Relaxed surfaces of GeSiO4 (P3121)

Miller indices refer to the conventional cell with roughly a = 5.0 Å, c = 11.2 Å. A slab's termination, or an adsorbate's site, needn't be the most stable one. Unless it was free, the lattice is the bulk crystal's, which may come from another functional.

A (01-12) slab (12 Ge, 48 O and 12 Si atoms), relaxed in r2SCAN+rVV10 with the first 32 atoms held:
72
Lattice="4.8949 0 0 0 13.889 0 0 0 27.9406" pbc="T T F"
Ge 1.337 1.413 11.887
O 0.717 5.29 11.85
Si 3.782 8.356 11.884
O 3.209 12.351 11.86
O 2.955 6.988 12.173
O 0.416 13.865 12.226
Si 4.673 4.04 12.291
Ge 2.222 10.984 12.291
O 2.955 1.092 12.41
O 0.416 8.104 12.357
O 0.717 2.79 12.733
Ge 1.337 6.667 12.696
O 3.209 9.618 12.723
Si 3.782 13.613 12.699
O 3.717 4.394 13.551
O 1.223 11.318 13.665
O 3.671 13.238 14.275
O 1.27 6.273 14.39
O 0.761 1.05 15.218
Ge 3.784 4.001 15.244
O 3.164 7.878 15.208
Si 1.335 10.943 15.242
O 0.507 9.576 15.53
O 2.864 2.564 15.584
Si 2.225 6.628 15.649
Ge 4.669 13.572 15.649
O 2.864 10.692 15.715
O 0.507 3.679 15.768
Si 1.335 2.312 16.056
O 3.164 5.378 16.09
Ge 3.784 9.254 16.054
O 0.761 12.206 16.08
O 0.46 7.036 7.888
O 2.68 0.189 7.972
O 3.305 2.715 8.513
O 0.889 9.74 8.557
O 2.839 5.536 8.714
O 0.428 12.358 8.797
Si 1.293 5.996 8.894
Ge 3.698 12.946 8.939
O 0.511 4.583 9.001
O 2.842 11.442 9.069
Si 2.756 1.343 9.175
Ge 0.285 8.255 9.205
Ge 3.754 4.177 9.328
Si 1.285 11.097 9.352
O 3.821 0.431 10.058
O 1.48 1.683 10.139
O 1.285 7.104 10.122
O 3.816 8.638 10.251
O 1.129 10.767 10.944
O 3.677 3.757 11.028
O 1.229 6.911 16.912
O 3.576 13.79 16.996
O 1.369 2.03 17.69
O 3.733 3.563 17.819
O 3.927 8.984 17.802
O 1.374 10.237 17.882
Ge 1.306 6.49 18.613
Si 3.732 13.459 18.589
Ge 2.732 2.412 18.736
Si 0.308 9.324 18.766
O 2.959 6.084 18.94
O 0.394 13.115 18.872
Si 3.74 4.672 19.047
Ge 1.251 11.61 19.001
O 2.876 12.199 19.143
O 0.392 5.132 19.226
O 3.336 0.928 19.383
O 0.857 7.953 19.428
O 0.233 10.478 19.969
O 2.907 3.631 20.053

A (0001) slab (3 Ge, 12 O and 3 Si atoms), relaxed in r2SCAN+rVV10 with the first 6 atoms held:
18
Lattice="4.8949 0 0 -2.4475 4.2391 0 0 0 24.1297" pbc="T T F"
O 0.416 1.706 10.617
Si -1.113 1.927 11.105
O 3.209 0.493 11.593
O -1.224 2.947 12.364
Ge 2.222 0 12.939
O 1.223 1.292 13.513
O 1.979 1.779 7.866
O -0.438 2.887 7.998
O 4.692 0.161 8.213
Si 2.917 2.962 8.437
Ge 0.511 1.64 8.79
O 2.88 2.659 10.017
O 0.795 3.757 14.284
Si 1.289 2.286 14.805
O 2.818 2.445 15.328
O 0.416 1.632 15.984
Ge 3.662 1.278 16.338
O 3.097 0.096 17.294

A (01-12) slab (18 Ge, 72 O and 18 Si atoms), relaxed in r2SCAN+rVV10 with the first 36 atoms held:
108
Lattice="4.8949 0 0 0 13.889 0 0 0 34.656" pbc="T T F"
O 3.671 13.238 14.275
O 1.27 6.273 14.39
O 0.761 1.05 15.218
Ge 3.784 4.001 15.244
O 3.164 7.878 15.208
Si 1.335 10.943 15.242
O 0.507 9.576 15.53
O 2.864 2.564 15.584
Si 2.225 6.628 15.649
Ge 4.669 13.572 15.649
O 2.864 10.692 15.715
O 0.507 3.679 15.768
Si 1.335 2.312 16.056
O 3.164 5.378 16.09
Ge 3.784 9.254 16.054
O 0.761 12.206 16.08
O 1.27 6.982 16.908
O 3.671 0.017 17.023
O 1.223 1.937 17.633
O 3.717 8.861 17.748
O 3.209 3.637 18.576
Ge 1.337 6.589 18.602
O 0.717 10.465 18.566
Si 3.782 13.531 18.6
O 0.416 5.151 18.941
O 2.955 12.164 18.888
Ge 2.222 2.271 19.007
Si 4.673 9.215 19.007
O 2.955 6.267 19.126
O 0.416 13.279 19.072
O 3.209 0.904 19.438
Si 3.782 4.9 19.414
O 0.717 7.965 19.448
Ge 1.337 11.842 19.412
O 3.717 9.57 20.266
O 1.223 2.605 20.381
O 2.816 0.147 7.908
O 0.555 6.988 7.86
O 3.423 2.673 8.498
O 2.9 5.489 8.561
O 1.003 9.692 8.555
O 0.492 12.308 8.619
Si 1.378 5.946 8.861
Ge 3.787 12.9 8.898
O 0.581 4.548 9.028
Si 2.869 1.29 9.116
O 2.903 11.421 9.109
Ge 0.4 8.198 9.172
Ge 3.8 4.175 9.277
Si 1.327 11.094 9.303
O 3.908 0.379 10.037
O 1.551 1.556 10.032
O 1.395 7.044 10.107
O 3.895 8.477 10.172
O 1.024 10.901 10.89
O 3.547 3.927 10.982
Ge 1.354 1.363 11.774
Si 3.818 8.338 11.817
O 0.678 5.321 11.917
O 3.138 12.436 11.866
Si 4.591 4.082 12.233
Ge 2.138 11.065 12.229
O 3 7.015 12.274
O 0.435 13.868 12.296
O 0.619 2.773 12.434
O 0.417 8.183 12.439
O 3.154 9.676 12.423
O 2.921 1.158 12.503
Ge 1.341 6.715 12.697
Si 3.77 13.675 12.713
O 3.681 4.327 13.543
O 1.209 11.291 13.662
O 3.657 4.552 20.994
O 1.233 11.516 21.113
Si 1.323 2.168 21.943
Ge 3.788 9.128 21.959
O 0.473 0.796 22.153
O 0.707 6.167 22.233
O 2.864 7.66 22.217
O 3.067 13.07 22.222
O 2.882 1.975 22.36
Ge 4.586 4.778 22.427
O 0.553 8.828 22.382
Si 2.144 11.761 22.423
O 3.125 10.522 22.739
O 0.691 3.407 22.79
Si 1.37 7.505 22.839
Ge 3.802 0.591 22.882
O 1.1 11.916 23.674
O 3.472 4.942 23.766
O 1.447 7.366 24.484
O 3.842 8.799 24.549
O 3.998 0.398 24.624
O 1.461 1.575 24.619
Si 3.774 4.749 25.353
Ge 1.352 11.668 25.379
Si 0.421 0.664 25.54
O 0.455 4.422 25.547
Ge 2.847 7.645 25.484
O 3.029 11.295 25.628
Ge 1.34 2.943 25.758
Si 3.825 9.897 25.795
O 2.94 3.535 26.037
O 3.451 6.151 26.101
O 0.453 10.354 26.095
O 0.976 13.17 26.158
O 0.369 1.807 26.748
O 3.002 8.855 26.796

A (10-10) slab (18 Ge, 72 O and 18 Si atoms), relaxed in r2SCAN+rVV10 with the first 40 atoms held:
108
Lattice="9.7899 0 0 0 11.0011 0 0 0 26.6174" pbc="T T F"
Si 4.673 1.834 11.189
Si 9.568 1.834 11.189
Ge 4.669 7.334 11.189
Ge 9.564 7.334 11.189
O 0.717 3.093 11.603
O 5.612 3.093 11.603
O 0.761 8.68 11.682
O 5.656 8.68 11.682
O 3.717 1.346 12.403
O 8.612 1.346 12.403
O 3.671 6.76 12.481
O 8.566 6.76 12.481
O 2.955 4.241 12.895
O 7.85 4.241 12.895
O 2.864 9.656 12.896
O 7.759 9.656 12.896
Ge 1.337 3.667 13.113
Ge 6.232 3.667 13.113
Si 1.335 9.168 13.116
Si 6.23 9.168 13.116
Ge 3.784 0 13.504
Ge 8.679 0 13.504
Si 3.782 5.501 13.501
Si 8.677 5.501 13.501
O 0.416 5.013 13.722
O 5.311 5.013 13.722
O 0.507 10.427 13.723
O 5.402 10.427 13.723
O 1.223 7.908 14.136
O 6.118 7.908 14.136
O 1.27 2.322 14.214
O 6.165 2.322 14.214
O 3.209 5.989 14.936
O 8.104 5.989 14.936
O 3.164 0.574 15.015
O 8.059 0.574 15.015
Si 2.225 1.834 15.428
Si 7.12 1.834 15.428
Ge 2.222 7.334 15.428
Ge 7.117 7.334 15.428
O 9.147 2.999 7.278
O 4.431 8.612 7.36
O 2.428 3.339 7.528
O 7.75 8.963 7.567
Ge 6.135 8.377 7.813
Si 0.882 2.957 7.976
O 6.301 6.697 8.057
O 1.01 1.348 8.17
O 6.687 1.684 8.281
O 4.994 4.403 8.321
O 1.023 6.621 8.401
Ge 7.952 2.957 8.579
O 0.42 9.62 8.577
Si 3.97 9.276 8.831
Ge 3.491 3.748 8.897
Si 8.702 9.181 8.924
Si 6.042 5.412 9.034
O 5.6 9.85 8.972
O 2.952 10.486 8.977
O 7.41 4.534 9.075
Ge 1.277 0.004 9.198
O 0.607 3.992 9.179
Ge 6.618 0.352 9.428
Si 1.271 5.521 9.451
O 8.08 10.495 9.689
O 2.839 5.056 9.818
O 3.81 2.298 9.879
O 8.515 7.923 9.913
O 3.753 8.104 9.905
O 8.506 2.175 10.037
O 5.629 6.021 10.496
O 0.799 0.592 10.77
O 5.688 0.616 10.85
O 0.714 5.912 10.952
O 3.171 8.751 15.661
O 3.251 3.073 15.849
O 8.129 3.055 15.768
O 8.072 8.649 16.122
O 1.169 1.491 16.584
O 6.253 1.37 16.736
O 6.194 6.563 16.709
O 1.177 6.745 16.707
O 5.291 9.612 16.798
O 0.738 4.173 16.931
Ge 9.064 3.318 17.187
Si 3.725 9.142 17.164
Ge 3.725 3.659 17.422
O 3.056 10.669 17.439
O 0.066 10.135 17.541
O 5.399 4.182 17.643
O 8.046 4.821 17.646
Si 8.488 9.258 17.583
Si 1.361 5.486 17.696
Ge 5.939 10.921 17.72
Si 6.416 5.394 17.786
Ge 0.607 0.71 18.038
O 2.867 5.044 18.044
O 3.478 8.039 18.211
O 9.132 1.984 18.333
O 7.442 10.268 18.298
O 3.458 2.315 18.448
Si 3.328 0.705 18.64
O 8.749 7.973 18.56
Ge 8.582 6.292 18.804
O 4.875 0.324 19.09
O 0.407 5.707 19.051
O 1.804 0.665 19.338
O 6.877 6.06 19.256
